Relaxed structures from a DFT study of these cases:
- a Si vacancy with added 2 H near the interface of SiO2 on Si(001) (model 3)
- a Si vacancy near the interface of SiO2 on Si(001) (model 3)

They can include metastable forms and reference structures, such as a clean host or a free molecule. Learned potentials proposed many of the starting structures, and made any amorphous part.

A periodic cell (H8O69Si132), relaxed in r2SCAN:
209
Lattice="10.8886 0 0 0 10.8886 0 0.5359 0.1607 30.0152" pbc="T T T"
O 8.358 2.683 0.245
O 2.853 8.165 0.154
Si 4.444 4.096 0.637
Si 1.698 7.076 0.614
Si 3.965 9.291 0.633
Si 1.327 1.254 0.713
Si 9.179 9.079 0.743
Si 7.282 1.546 0.773
Si 9.48 3.745 0.83
Si 7.498 7.351 0.762
Si 2.863 5.388 1.854
Si 5.622 8.182 1.935
Si 8.374 5.494 1.962
Si 0.133 8.186 1.97
Si 2.867 10.894 1.978
Si 5.719 2.753 2.062
Si 8.336 10.82 2.092
Si 0.088 2.585 2.173
Si 4.273 1.356 3.33
Si 1.537 4.051 3.319
Si 4.273 6.734 3.262
Si 7.044 4.137 3.4
Si 9.764 6.759 3.376
Si 1.502 9.536 3.354
Si 6.886 9.532 3.406
Si 9.677 1.231 3.514
Si 2.905 8.121 4.638
Si 2.904 2.706 4.695
Si 0.215 5.399 4.733
Si 5.612 5.436 4.718
Si 8.326 8.133 4.687
Si 8.354 2.706 4.76
Si 0.192 10.817 4.818
Si 5.58 10.895 4.764
Si 1.557 1.339 6.096
Si 6.965 1.365 6.099
Si 9.757 4.029 6.106
Si 4.266 4.06 6.072
Si 1.576 6.776 6.062
Si 6.986 6.78 6.081
Si 4.23 9.479 6.069
Si 9.678 9.462 6.103
Si 2.925 5.421 7.446
Si 8.354 5.384 7.415
Si 0.182 8.107 7.42
Si 5.612 8.134 7.439
Si 2.894 10.85 7.444
Si 8.338 10.876 7.434
Si 0.226 2.683 7.495
Si 5.611 2.709 7.453
Si 4.256 1.337 8.796
Si 9.701 1.328 8.824
Si 1.63 4.035 8.846
Si 6.994 4.049 8.809
Si 9.733 6.722 8.76
Si 4.271 6.768 8.838
Si 1.521 9.485 8.786
Si 6.964 9.522 8.777
Si 8.347 8.111 10.041
Si 0.219 5.38 10.133
Si 5.585 10.869 10.145
Si 8.321 2.68 10.193
Si 5.654 5.396 10.194
Si 2.881 8.147 10.169
Si 0.185 10.846 10.156
Si 3.021 2.699 10.26
Si 9.704 9.396 11.416
Si 1.565 1.326 11.508
Si 6.931 1.293 11.545
Si 9.731 4.06 11.494
Si 1.582 6.707 11.515
Si 7.002 6.831 11.466
Si 4.211 9.555 11.526
Si 4.487 4.004 11.711
Si 8.257 10.671 12.714
Si 11.064 2.659 12.829
Si 8.419 5.52 12.792
Si 11.025 8.047 12.805
Si 5.591 8.172 12.802
Si 2.995 5.383 12.897
Si 2.875 10.91 12.954
Si 5.854 2.582 13.237
H 7.514 4.641 13.571
Si 9.554 1.213 13.945
Si 1.433 9.434 14.116
Si 1.547 4.051 14.172
Si 4.276 6.877 14.224
Si 6.862 9.491 14.239
Si 9.663 6.817 14.291
Si 4.174 1.377 14.45
Si 7.955 2.494 15.044
H 6.649 4.982 15.339
Si 10.824 10.714 15.356
Si 11.007 5.338 15.513
Si 2.744 8.108 15.52
Si 8.211 8.163 15.63
Si 5.481 10.789 15.701
Si 2.934 3 15.777
Si 5.631 5.914 15.889
O 0.94 0.884 16.103
Si 9.69 3.594 16.36
Si 7.16 1.128 16.806
Si 1.662 6.503 16.883
Si 3.892 9.558 16.931
Si 9.321 9.756 16.87
Si 4.1 4.629 16.973
Si 0.52 2.088 17.109
O 2.001 2.776 17.174
Si 6.869 7.262 17.361
O 8.298 10.957 17.353
O 2.858 5.573 17.507
H 2.976 10.552 17.561
H 9.137 4.033 17.653
O 6.749 2.097 18.056
O 0.955 7.253 18.14
O 4.879 3.976 18.248
O 9.86 9.013 18.233
O 10.903 1.408 18.484
Si 5.326 8.621 18.471
Si 6.248 3.396 18.878
O 9.495 6.421 18.942
Si 10.514 7.692 18.928
O 7.43 4.51 18.964
Si 7.91 6.059 19.168
O 5.869 9.93 19.317
O 4.793 7.546 19.605
Si 10.792 1.318 20.089
O 5.858 2.964 20.371
O 10.96 8.145 20.415
O 9.23 1.276 20.556
O 0.646 2.624 20.649
O 0.579 10.809 20.595
O 7.696 6.373 20.761
Si 5.571 10.436 20.833
O 4.522 0.769 20.918
O 3.244 3.035 20.986
Si 4.56 7.667 21.208
Si 4.666 2.345 21.264
Si 10.854 9.486 21.314
O 1.538 4.991 21.408
O 6.958 10.968 21.446
Si 1.755 3.371 21.544
O 3.022 7.274 21.502
O 4.923 9.189 21.645
O 9.276 9.757 21.593
Si 8.529 0.303 21.658
O 5.497 6.663 22.053
Si 7.009 6.118 22.211
Si 2.279 6.098 22.326
O 6.999 4.548 22.638
O 0.738 9.242 22.707
O 5.155 2.584 22.791
O 1.514 2.821 23.042
O 8.74 0.957 23.112
O 3.405 5.263 23.136
O 1.281 6.761 23.401
O 7.734 6.961 23.388
Si 6.189 3.523 23.611
H 1.985 3.216 23.784
Si 0.649 8.161 23.905
O 10.01 7.871 24.276
Si 8.058 1.21 24.545
O 7.167 2.562 24.466
O 5.343 4.426 24.658
Si 3.894 5.129 24.658
Si 8.608 7.248 24.719
O 7.151 10.8 24.945
O 1.409 8.731 25.194
O 2.761 4.164 25.314
O 3.99 6.578 25.349
O 8.818 5.845 25.518
O 9.271 1.443 25.587
O 7.928 8.352 25.697
O 5.412 8.823 25.746
Si 6.861 9.545 25.941
H 2.882 10.654 25.908
O 0.752 2.666 26.17
Si 4.503 7.66 26.44
Si 2.153 9.487 26.413
Si 2.032 3.547 26.616
Si 10.146 2.242 26.677
O 9.373 3.634 27.01
Si 8.989 5.214 27
O 3.208 8.413 27.059
O 3.111 2.608 27.367
O 5.287 4.14 27.417
O 6.931 10.164 27.442
O 1.065 9.984 27.506
O 1.621 4.788 27.555
O 5.351 6.824 27.552
O 5.38 1.432 27.738
O 7.587 5.392 27.775
O 10.179 6.042 27.757
O 10.346 1.21 27.92
Si 4.575 2.805 28.021
Si 6.011 5.441 28.089
Si 6.159 0.222 28.501
Si 0.596 5.514 28.568
Si 11.03 10.771 28.573
O 9.938 9.732 29.184
O 1.413 6.698 29.303
H 7.749 7.271 29.344
O 5.105 10.184 29.311
O 7.225 0.919 29.487
O 4.451 3.091 29.612
O 10.962 4.406 29.613
H 2.396 2.359 29.747
O 5.798 5.336 29.701
O 1.001 0.311 29.872

A periodic cell (H8O69Si132), relaxed in r2SCAN:
209
Lattice="10.8886 0 0 0 10.8886 0 0.5359 0.1607 30.0152" pbc="T T T"
O 2.808 8.186 0.137
O 8.322 2.695 0.229
Si 4.391 4.111 0.63
Si 1.65 7.098 0.591
Si 3.929 9.308 0.608
Si 1.28 1.281 0.71
Si 9.133 9.092 0.73
Si 7.247 1.559 0.76
Si 9.431 3.769 0.817
Si 7.445 7.369 0.755
Si 2.809 5.408 1.841
Si 5.571 8.202 1.929
Si 2.829 0.026 1.955
Si 5.675 2.769 2.042
Si 8.315 5.508 1.954
Si 0.084 8.2 1.956
Si 8.294 10.837 2.083
Si 0.042 2.617 2.166
Si 4.23 1.38 3.309
Si 1.485 4.081 3.314
Si 4.214 6.757 3.253
Si 1.453 9.558 3.333
Si 6.98 4.153 3.396
Si 9.707 6.776 3.359
Si 6.836 9.556 3.395
Si 9.63 1.256 3.505
Si 2.844 8.144 4.629
Si 5.528 0.034 4.748
Si 2.857 2.727 4.674
Si 0.152 5.422 4.724
Si 5.548 5.46 4.713
Si 8.273 8.15 4.672
Si 8.292 2.72 4.753
Si 0.142 10.834 4.805
Si 4.17 9.515 6.046
Si 1.512 1.36 6.072
Si 6.915 1.371 6.103
Si 4.198 4.084 6.067
Si 9.682 4.059 6.092
Si 1.503 6.802 6.054
Si 6.923 6.812 6.07
Si 9.627 9.469 6.092
Si 0.155 2.694 7.447
Si 5.559 2.735 7.436
Si 2.833 5.441 7.436
Si 8.293 5.428 7.412
Si 11.009 8.128 7.435
Si 5.548 8.182 7.416
Si 2.835 10.871 7.436
Si 8.284 10.858 7.437
Si 9.682 1.308 8.784
Si 4.2 1.366 8.771
Si 1.491 4.062 8.818
Si 6.94 4.079 8.788
Si 4.184 6.827 8.781
Si 9.655 6.762 8.793
Si 1.468 9.505 8.799
Si 6.905 9.517 8.809
Si 8.322 2.677 10.104
Si 5.556 5.466 10.1
Si 8.271 8.111 10.134
Si 5.542 10.918 10.136
Si 2.881 2.714 10.171
Si 10.994 5.399 10.171
Si 2.82 8.166 10.183
Si 11.02 10.842 10.19
Si 1.529 1.338 11.518
Si 6.924 1.385 11.478
Si 9.624 4.021 11.528
Si 4.27 4.108 11.506
Si 1.476 6.74 11.534
Si 6.904 6.755 11.52
Si 9.615 9.449 11.506
Si 4.188 9.581 11.512
Si 5.856 2.993 12.834
Si 5.574 8.219 12.811
Si 8.216 10.831 12.803
Si 11.061 2.695 12.854
Si 8.005 5.133 12.855
Si 2.916 5.435 12.905
Si 10.873 7.98 12.864
Si 2.901 10.949 12.953
Si 9.619 1.289 14.064
Si 1.392 9.404 14.113
Si 1.565 4.032 14.239
Si 4.233 6.949 14.216
Si 4.409 1.543 14.289
Si 9.468 6.566 14.301
Si 6.896 9.514 14.258
H 6.696 5.209 15.1
H 7.609 3.551 15.204
Si 10.883 10.732 15.388
Si 2.768 8.199 15.547
Si 11.065 5.347 15.601
Si 8.258 8.14 15.631
Si 8.556 2.535 15.709
Si 3.14 2.974 15.701
Si 5.617 10.94 15.66
Si 5.677 6.02 15.812
O 1.093 0.85 16.075
Si 10.255 3.592 16.912
Si 4.227 4.639 16.873
Si 1.769 6.541 16.9
Si 3.989 9.693 16.855
Si 9.425 9.695 16.906
Si 7.31 1.07 17.008
O 2.508 2.487 17.197
Si 0.97 1.951 17.257
O 2.96 5.543 17.427
Si 6.905 7.279 17.37
O 8.321 10.762 17.512
H 3.091 10.629 17.583
O 5.027 3.96 18.119
O 10.046 8.949 18.224
O 6.784 1.962 18.277
H 9.849 3.96 18.284
O 1.092 7.146 18.251
Si 5.351 8.657 18.413
O 0.461 1.149 18.573
Si 6.327 3.393 18.884
O 7.555 4.467 18.867
O 9.559 6.413 18.952
Si 10.632 7.637 18.977
Si 7.976 6.029 19.14
O 5.92 9.945 19.268
O 4.717 7.624 19.538
Si 10.979 1.207 20.145
O 5.864 3.148 20.4
O 9.377 1.157 20.471
O 11.029 8.099 20.477
O 0.694 2.593 20.687
O 7.732 6.306 20.734
O 4.641 0.835 20.844
Si 5.64 10.462 20.777
O 0.727 10.746 20.793
O 3.273 3.031 21.004
Si 4.556 7.716 21.154
Si 4.722 2.397 21.258
O 1.585 4.988 21.422
Si 10.931 9.414 21.419
O 7.051 10.943 21.375
O 3.038 7.297 21.521
Si 8.619 0.269 21.613
Si 1.794 3.368 21.573
O 4.946 9.235 21.592
O 9.351 9.712 21.653
O 5.519 6.697 21.951
Si 7.009 6.124 22.176
Si 2.344 6.085 22.34
O 6.992 4.573 22.656
O 5.2 2.573 22.796
O 0.774 9.142 22.824
O 8.777 0.996 23.043
O 1.553 2.832 23.075
O 3.499 5.253 23.116
O 7.7 6.986 23.363
O 1.369 6.681 23.475
Si 6.216 3.524 23.626
H 2.003 3.249 23.818
Si 0.666 8.037 23.993
O 10.024 7.693 24.28
Si 8.105 1.211 24.49
O 7.22 2.567 24.454
O 5.36 4.39 24.695
Si 3.929 5.128 24.659
Si 8.57 7.206 24.71
O 7.199 10.798 24.889
O 2.757 4.205 25.309
O 4.031 6.585 25.336
O 1.342 8.597 25.331
O 9.324 1.42 25.531
O 8.676 5.797 25.52
O 7.962 8.367 25.673
O 5.444 8.83 25.708
H 2.816 10.593 25.841
Si 6.889 9.56 25.903
O 0.755 2.691 26.151
Si 4.549 7.669 26.424
Si 2.148 9.439 26.45
Si 10.158 2.229 26.645
Si 2.033 3.566 26.606
O 9.349 3.6 26.984
Si 8.954 5.176 26.991
O 3.266 8.417 27.072
O 3.111 2.612 27.335
O 5.278 4.151 27.424
O 6.93 10.193 27.401
O 5.412 6.835 27.526
O 1.628 4.785 27.576
O 1.115 9.972 27.579
O 5.367 1.443 27.735
O 10.174 6.023 27.676
O 7.599 5.341 27.849
O 10.359 1.193 27.882
Si 4.56 2.814 28.014
Si 6.014 5.442 28.102
Si 6.148 0.225 28.478
Si 0.569 5.526 28.542
Si 11.018 10.766 28.582
O 9.905 9.733 29.167
O 1.364 6.727 29.277
H 7.694 7.296 29.337
O 5.097 10.174 29.282
O 7.208 0.916 29.475
O 4.406 3.104 29.602
O 10.903 4.444 29.599
H 2.333 2.365 29.712
O 5.744 5.361 29.706
O 0.924 0.329 29.913

A periodic cell (H8O69Si132), relaxed in r2SCAN:
209
Lattice="10.8886 0 0 0 10.8886 0 0.5359 0.1607 30.0152" pbc="T T T"
O 2.809 8.202 0.136
O 8.319 2.713 0.231
Si 4.396 4.114 0.623
Si 1.653 7.11 0.589
Si 3.932 9.323 0.609
Si 1.286 1.3 0.704
Si 9.141 9.109 0.735
Si 7.249 1.57 0.759
Si 9.431 3.786 0.816
Si 7.45 7.391 0.754
Si 2.815 5.421 1.835
Si 5.575 8.222 1.931
Si 2.834 0.048 1.952
Si 5.676 2.781 2.044
Si 8.323 5.532 1.951
Si 0.091 8.217 1.958
Si 8.3 10.856 2.086
Si 0.043 2.634 2.163
Si 4.218 6.776 3.249
Si 4.227 1.398 3.317
Si 1.486 4.101 3.313
Si 1.457 9.583 3.33
Si 6.984 4.18 3.382
Si 9.712 6.801 3.366
Si 6.838 9.579 3.399
Si 9.63 1.282 3.506
Si 2.851 8.17 4.623
Si 2.855 2.751 4.682
Si 8.29 2.756 4.745
Si 0.16 5.447 4.729
Si 5.559 5.485 4.706
Si 8.277 8.18 4.681
Si 5.53 0.055 4.757
Si 0.146 10.862 4.802
Si 1.503 1.389 6.084
Si 6.913 1.414 6.097
Si 4.213 4.111 6.059
Si 9.675 4.091 6.091
Si 1.519 6.833 6.054
Si 6.924 6.839 6.073
Si 4.17 9.533 6.056
Si 9.63 9.512 6.097
Si 5.56 2.768 7.446
Si 2.867 5.474 7.427
Si 8.292 5.46 7.421
Si 5.553 8.203 7.431
Si 11.019 8.165 7.426
Si 2.837 10.901 7.44
Si 8.284 10.92 7.434
Si 0.132 2.726 7.455
Si 4.199 1.396 8.781
Si 9.648 1.369 8.826
Si 1.509 4.097 8.777
Si 6.94 4.111 8.807
Si 4.214 6.832 8.816
Si 9.662 6.811 8.78
Si 1.469 9.54 8.802
Si 6.904 9.583 8.79
Si 11.04 5.446 10.117
Si 8.283 8.196 10.095
Si 5.55 0.081 10.157
Si 2.853 2.741 10.159
Si 8.288 2.746 10.186
Si 5.585 5.466 10.17
Si 2.838 8.198 10.175
Si 11.009 10.886 10.186
Si 1.51 1.366 11.525
Si 4.235 4.09 11.535
Si 9.709 4.107 11.499
Si 1.485 6.784 11.511
Si 6.958 6.857 11.489
Si 9.609 9.511 11.508
Si 4.188 9.615 11.513
Si 6.874 1.446 11.571
Si 8.354 5.504 12.818
Si 10.93 8.069 12.844
Si 5.583 8.251 12.798
Si 8.201 10.871 12.83
Si 11.056 2.732 12.867
Si 2.877 5.448 12.884
Si 5.507 2.785 12.987
Si 2.832 10.916 12.954
H 7.422 4.585 13.516
Si 9.596 1.343 14.085
Si 4.249 6.915 14.149
Si 1.401 9.424 14.127
Si 1.568 4.042 14.261
Si 9.64 6.752 14.346
Si 6.889 9.527 14.268
Si 4.209 1.396 14.366
H 7.609 3.678 15.276
Si 10.865 10.75 15.406
Si 2.794 8.159 15.537
Si 11.087 5.359 15.623
Si 8.261 8.174 15.647
Si 8.515 2.6 15.737
Si 5.634 5.855 15.675
Si 5.588 10.909 15.684
Si 3.088 2.938 15.761
O 1.073 0.86 16.102
Si 10.238 3.614 16.932
Si 4.189 4.621 16.882
Si 1.771 6.532 16.917
Si 4.002 9.626 16.877
Si 9.393 9.725 16.937
Si 7.272 1.099 17.006
Si 6.9 7.109 17.246
Si 0.922 1.95 17.291
O 2.456 2.49 17.269
O 2.939 5.527 17.476
O 8.302 10.813 17.519
H 3.097 10.537 17.63
O 5.036 4.009 18.131
O 1.075 7.195 18.231
O 6.717 1.946 18.29
H 9.87 3.996 18.309
O 10.006 8.976 18.261
Si 5.365 8.529 18.382
O 0.397 1.123 18.582
Si 6.305 3.389 18.899
O 7.573 4.415 18.899
O 9.548 6.42 18.947
Si 10.614 7.652 18.979
Si 7.975 5.99 19.121
O 5.97 9.807 19.241
O 4.747 7.505 19.519
Si 10.946 1.17 20.158
O 5.821 3.15 20.407
O 9.347 1.099 20.479
O 11.027 8.078 20.485
O 0.658 2.553 20.707
O 7.702 6.294 20.709
Si 5.652 10.379 20.729
O 4.688 0.782 20.771
O 0.721 10.72 20.801
O 3.245 2.919 21.043
Si 4.545 7.647 21.128
Si 4.72 2.329 21.253
O 1.583 4.927 21.414
Si 10.944 9.385 21.439
O 7.051 10.834 21.373
O 3.022 7.234 21.481
O 4.904 9.181 21.537
Si 8.606 0.21 21.629
Si 1.771 3.308 21.593
O 9.368 9.672 21.705
O 5.503 6.657 21.963
Si 6.998 6.089 22.162
Si 2.334 6.035 22.323
O 6.986 4.534 22.635
O 5.222 2.497 22.786
O 0.812 9.11 22.83
O 8.747 0.976 23.037
O 1.51 2.804 23.102
O 3.493 5.214 23.103
O 7.691 6.949 23.35
O 1.366 6.639 23.461
Si 6.215 3.484 23.61
H 1.968 3.224 23.838
Si 0.667 7.995 23.987
O 10.015 7.669 24.237
Si 8.106 1.2 24.496
O 7.224 2.557 24.463
Si 3.932 5.108 24.645
O 5.351 4.35 24.672
Si 8.566 7.185 24.691
O 7.204 10.789 24.905
O 2.755 4.206 25.312
O 4.054 6.57 25.311
O 1.317 8.532 25.348
O 9.341 1.416 25.517
O 8.682 5.782 25.51
O 7.965 8.35 25.654
O 5.449 8.822 25.707
H 2.794 10.544 25.792
Si 6.896 9.545 25.907
O 0.764 2.693 26.159
Si 4.556 7.653 26.41
Si 2.137 9.402 26.437
Si 10.165 2.225 26.639
Si 2.045 3.564 26.614
O 9.351 3.591 26.98
Si 8.965 5.17 26.983
O 3.267 8.391 27.057
O 3.129 2.606 27.328
O 5.301 4.144 27.415
O 6.941 10.173 27.409
O 5.419 6.824 27.514
O 1.651 4.78 27.594
O 1.123 9.961 27.569
O 5.386 1.438 27.725
O 10.194 6.017 27.653
O 7.616 5.348 27.849
O 10.365 1.185 27.873
Si 4.579 2.809 28.006
Si 6.029 5.437 28.096
Si 6.162 0.221 28.477
Si 0.58 5.531 28.539
Si 11.033 10.766 28.575
O 9.92 9.74 29.171
O 1.365 6.738 29.275
H 7.698 7.319 29.335
O 5.102 10.182 29.281
O 7.218 0.918 29.475
O 4.422 3.102 29.594
O 10.901 4.456 29.595
H 2.335 2.396 29.714
O 5.754 5.361 29.7
O 0.95 0.341 29.895

A periodic cell (H8O69Si132, charge +1, net moment 1 μB), relaxed in r2SCAN:
209
Lattice="10.8886 0 0 0 10.8886 0 0.5359 0.1607 30.0152" pbc="T T T"
O 2.812 8.193 0.141
O 8.326 2.703 0.233
Si 4.393 4.109 0.613
Si 1.654 7.103 0.579
Si 3.935 9.315 0.601
Si 1.283 1.282 0.693
Si 7.25 1.562 0.746
Si 7.447 7.375 0.74
Si 9.134 9.096 0.716
Si 9.441 3.776 0.807
Si 2.816 5.413 1.836
Si 2.833 0.036 1.949
Si 8.321 5.519 1.945
Si 0.085 8.209 1.949
Si 5.578 8.207 1.925
Si 5.673 2.769 2.035
Si 8.3 10.842 2.078
Si 0.054 2.623 2.158
Si 4.22 6.764 3.239
Si 4.229 1.384 3.307
Si 1.489 4.09 3.307
Si 1.456 9.567 3.318
Si 6.981 4.162 3.369
Si 9.712 6.788 3.354
Si 6.841 9.564 3.389
Si 9.633 1.269 3.49
Si 2.85 8.154 4.62
Si 5.531 0.04 4.749
Si 2.857 2.736 4.678
Si 8.29 2.74 4.737
Si 0.16 5.434 4.723
Si 5.558 5.467 4.7
Si 8.279 8.164 4.676
Si 0.145 10.844 4.795
Si 1.518 6.816 6.047
Si 4.172 9.516 6.043
Si 1.504 1.37 6.069
Si 6.915 1.395 6.086
Si 4.21 4.096 6.054
Si 9.677 4.073 6.078
Si 6.928 6.815 6.058
Si 9.633 9.494 6.089
Si 0.134 2.707 7.446
Si 5.561 2.749 7.439
Si 8.298 5.44 7.416
Si 2.857 5.454 7.431
Si 0.133 8.147 7.427
Si 5.552 8.172 7.413
Si 2.837 10.881 7.432
Si 8.286 10.901 7.428
Si 9.656 1.348 8.812
Si 4.198 1.376 8.765
Si 1.498 4.074 8.779
Si 6.944 4.091 8.794
Si 4.212 6.814 8.804
Si 9.669 6.785 8.777
Si 1.474 9.521 8.796
Si 6.908 9.541 8.762
Si 11.027 5.418 10.142
Si 8.291 8.173 10.088
Si 5.542 10.909 10.115
Si 2.856 2.722 10.153
Si 8.294 2.723 10.172
Si 5.592 5.455 10.157
Si 2.837 8.174 10.176
Si 11.016 10.869 10.184
Si 1.509 1.355 11.522
Si 6.889 1.358 11.495
Si 4.235 4.085 11.51
Si 9.675 4.085 11.522
Si 1.494 6.759 11.518
Si 6.955 6.849 11.481
Si 9.623 9.484 11.499
Si 4.182 9.596 11.507
Si 8.301 5.483 12.845
Si 5.59 8.25 12.798
Si 8.213 10.837 12.817
Si 5.482 2.645 12.854
Si 11.052 2.717 12.871
Si 2.899 5.427 12.898
Si 10.934 8.046 12.851
Si 2.833 10.904 12.956
H 7.317 4.587 13.522
Si 9.592 1.318 14.073
Si 1.411 9.405 14.133
Si 4.272 6.911 14.155
Si 1.564 4.038 14.256
Si 9.626 6.733 14.348
Si 6.896 9.521 14.273
Si 4.219 1.375 14.371
H 7.499 3.581 15.217
Si 10.878 10.745 15.408
Si 11.086 5.358 15.623
Si 2.808 8.145 15.556
Si 8.277 8.181 15.65
Si 8.481 2.571 15.706
Si 3.094 2.949 15.742
Si 5.598 10.898 15.699
Si 5.622 6.021 15.826
O 1.074 0.884 16.077
Si 10.196 3.615 16.9
Si 4.212 4.607 16.902
Si 1.778 6.516 16.933
Si 3.998 9.633 16.889
Si 9.418 9.725 16.944
Si 7.285 1.084 17.028
O 2.44 2.524 17.243
Si 0.907 1.969 17.273
Si 6.936 7.22 17.338
O 2.949 5.505 17.474
O 8.317 10.796 17.532
H 3.076 10.564 17.597
O 5.041 3.961 18.136
O 10.035 8.961 18.25
O 6.764 1.953 18.307
H 9.819 3.995 18.274
O 1.093 7.174 18.251
Si 5.368 8.606 18.436
O 0.388 1.143 18.564
Si 6.327 3.388 18.919
O 7.565 4.45 18.895
O 9.563 6.42 18.963
Si 10.635 7.649 18.996
Si 7.99 6.009 19.161
O 5.939 9.901 19.273
O 4.772 7.558 19.555
Si 10.955 1.204 20.151
O 5.853 3.152 20.428
O 9.359 1.151 20.49
O 11.038 8.101 20.492
O 0.689 2.591 20.664
O 7.722 6.304 20.741
O 4.659 0.819 20.831
Si 5.646 10.437 20.781
O 0.724 10.748 20.786
O 3.265 2.997 21.023
Si 4.566 7.686 21.169
Si 4.719 2.375 21.277
O 1.583 4.974 21.41
Si 10.943 9.418 21.435
O 7.053 10.906 21.39
O 3.041 7.273 21.502
Si 8.616 0.256 21.636
Si 1.782 3.355 21.572
O 4.933 9.215 21.582
O 9.363 9.708 21.678
O 5.523 6.685 21.989
Si 7.015 6.11 22.195
Si 2.34 6.071 22.331
O 6.999 4.556 22.663
O 5.204 2.549 22.811
O 0.798 9.149 22.831
O 8.769 0.996 23.056
O 1.515 2.824 23.07
O 3.493 5.24 23.109
O 7.72 6.975 23.366
O 1.368 6.678 23.462
Si 6.216 3.512 23.636
H 1.968 3.232 23.816
Si 0.679 8.037 23.994
O 10.035 7.704 24.282
Si 8.101 1.207 24.506
O 7.217 2.564 24.476
O 5.357 4.388 24.693
Si 3.925 5.124 24.653
Si 8.585 7.205 24.713
O 7.197 10.791 24.896
O 2.753 4.199 25.301
O 4.025 6.58 25.332
O 1.359 8.584 25.335
O 9.321 1.411 25.546
O 8.695 5.793 25.519
O 7.968 8.359 25.676
O 5.448 8.82 25.701
H 2.824 10.591 25.839
Si 6.892 9.549 25.902
O 0.756 2.687 26.148
Si 4.551 7.663 26.417
Si 2.159 9.435 26.449
Si 10.162 2.228 26.648
Si 2.035 3.562 26.599
O 9.358 3.599 26.994
Si 8.963 5.175 26.99
O 3.276 8.416 27.077
O 3.114 2.607 27.327
O 5.286 4.147 27.419
O 6.932 10.18 27.403
O 5.415 6.83 27.52
O 1.636 4.781 27.573
O 1.126 9.97 27.58
O 5.374 1.442 27.729
O 10.179 6.025 27.68
O 7.606 5.342 27.849
O 10.371 1.198 27.892
Si 4.564 2.812 28.002
Si 6.021 5.439 28.092
Si 6.155 0.224 28.468
Si 0.579 5.527 28.533
Si 11.026 10.765 28.576
O 9.908 9.733 29.158
O 1.374 6.729 29.269
H 7.691 7.3 29.323
O 5.102 10.184 29.283
O 7.216 0.917 29.466
O 4.403 3.101 29.594
O 10.918 4.45 29.6
H 2.327 2.357 29.685
O 5.75 5.359 29.7
O 0.923 0.317 29.921
